Relaxed surfaces of CTi2 (P42/mnm)

Miller indices refer to the conventional cell with roughly a = 5.0 Å, c = 3.1 Å. A slab's termination, or an adsorbate's site, needn't be the most stable one. Unless it was free, the lattice is the bulk crystal's, which may come from another functional.

A (210) slab (20 C and 40 Ti atoms), relaxed in r2SCAN:
60
Lattice="3.1341 0 0 0 22.4329 0 0 0 25.9165" pbc="T T F"
Ti 1.567 1.122 7.853
Ti 1.567 12.1 8.157
C 0 13.438 8.31
C 0 2.36 8.362
Ti 0 6.255 8.38
Ti 0 17.555 8.411
Ti 0 9.44 8.688
Ti 1.567 14.796 8.814
Ti 0 21.003 9.005
Ti 1.567 3.553 9.144
C 1.567 22.333 9.437
C 1.567 5.627 9.511
C 1.567 16.831 9.503
Ti 1.567 7.665 10.215
Ti 0 1.273 10.355
Ti 0 12.923 10.432
Ti 1.567 18.798 10.393
C 0 9.038 10.697
Ti 0 16.306 10.916
C 0 20.141 10.861
Ti 0 5.214 10.98
Ti 1.567 10.413 10.962
Ti 1.567 21.469 11.359
C 1.567 12.387 11.762
C 1.567 1.097 11.93
Ti 1.567 3.141 12.421
Ti 1.567 14.353 12.538
Ti 0 8.323 12.686
Ti 0 19.504 12.849
C 0 4.487 12.958
C 0 15.703 12.958
Ti 0 11.902 13.067
Ti 0 0.65 13.231
Ti 1.567 17.053 13.378
Ti 1.567 5.832 13.496
C 1.567 7.876 13.987
C 1.567 19.019 14.154
Ti 1.567 9.937 14.558
Ti 0 3.759 14.937
Ti 0 15.1 15
Ti 1.567 20.993 14.954
C 0 11.265 15.055
C 0 22.368 15.219
Ti 1.567 12.608 15.524
Ti 0 18.483 15.484
Ti 0 7.7 15.562
Ti 1.567 1.308 15.701
C 1.567 3.346 16.406
C 1.567 14.575 16.413
C 1.567 9.073 16.479
Ti 1.567 5.42 16.773
Ti 0 10.403 16.911
Ti 1.567 16.61 17.103
Ti 0 21.966 17.229
Ti 0 2.718 17.536
Ti 0 13.851 17.505
C 0 6.613 17.555
C 0 17.968 17.606
Ti 1.567 19.306 17.76
Ti 1.567 7.851 18.064

A (210) slab (10 C and 20 Ti atoms), relaxed in r2SCAN with the first 10 atoms held:
30
Lattice="3.1341 0 0 0 11.2165 0 0 0 25.2465" pbc="T T F"
C 1.567 1.122 11.167
Ti 1.567 3.132 11.837
Ti 0 8.303 12.055
C 0 4.487 12.288
Ti 0 0.67 12.521
Ti 1.567 5.842 12.74
C 1.567 7.852 13.41
Ti 1.567 9.862 14.08
Ti 0 3.817 14.298
C 0 0 14.532
Ti 1.567 0.813 7.548
C 0 2.153 7.714
Ti 0 6.21 7.706
Ti 0 9.398 8.077
Ti 1.567 3.504 8.228
C 1.567 5.564 8.84
Ti 1.567 7.592 9.61
Ti 0 1.634 9.834
C 0 8.983 10.073
Ti 0 5.101 10.261
Ti 1.567 10.362 10.36
Ti 1.567 1.335 14.958
Ti 0 7.62 14.981
C 1.567 3.322 15.74
C 1.567 9.001 15.958
Ti 1.567 5.362 16.236
Ti 0 10.338 16.394
Ti 0 2.635 16.858
C 0 6.553 17.004
Ti 1.567 7.784 17.527

A (310) slab (14 C and 28 Ti atoms), relaxed in r2SCAN with the first 16 atoms held:
42
Lattice="3.1341 0 0 0 15.8625 0 0 0 25.8037" pbc="T T F"
Ti 0 0.639 10.831
Ti 1.567 13.967 11.161
Ti 1.567 6.654 11.47
Ti 0 4.12 11.8
C 1.567 0 12.109
C 0 7.931 12.109
Ti 0 11.742 12.418
Ti 1.567 9.209 12.747
Ti 1.567 1.895 13.056
Ti 0 15.224 13.386
C 0 3.172 13.695
C 1.567 11.104 13.695
Ti 0 6.984 14.004
Ti 1.567 4.45 14.334
Ti 1.567 12.999 14.643
Ti 0 10.465 14.972
Ti 0 10.183 7.757
Ti 1.567 7.787 7.914
Ti 1.567 0.701 8.127
C 0 1.837 8.816
Ti 0 13.914 8.827
C 1.567 9.562 8.945
Ti 0 5.666 9.344
C 1.567 15.135 9.473
Ti 1.567 2.89 9.747
Ti 1.567 11.44 9.9
Ti 0 8.823 10.189
C 1.567 4.825 10.429
C 0 12.709 10.516
C 0 14.236 15.225
C 1.567 6.484 15.301
Ti 0 2.06 15.493
Ti 1.567 15.496 15.902
C 0 4.02 16.186
Ti 1.567 8.427 16.196
Ti 0 5.943 16.546
C 1.567 1.509 16.887
C 0 9.635 16.978
Ti 0 13.515 17.135
Ti 1.567 3.481 17.394
Ti 1.567 10.93 17.368
Ti 0 0.801 17.976

A (110) slab (8 C and 16 Ti atoms), relaxed in r2SCAN:
24
Lattice="3.1341 0 0 0 7.0939 0 0 0 28.1973" pbc="T T F"
Ti 0 0 7.473
C 0 3.547 8.729
C 1.567 0 8.768
Ti 1.567 2.146 8.774
Ti 1.567 4.948 8.774
Ti 0 0 10.228
Ti 0 3.547 10.893
C 0 0 12.33
Ti 1.567 1.43 12.317
C 1.567 3.547 12.324
Ti 1.567 5.664 12.317
Ti 0 3.547 13.757
Ti 0 0 14.44
C 1.567 0 15.874
Ti 1.567 2.117 15.88
C 0 3.547 15.867
Ti 1.567 4.977 15.88
Ti 0 0 17.304
Ti 0 3.547 17.969
Ti 1.567 1.401 19.423
C 1.567 3.547 19.43
Ti 1.567 5.693 19.423
C 0 0 19.468
Ti 0 3.547 20.724
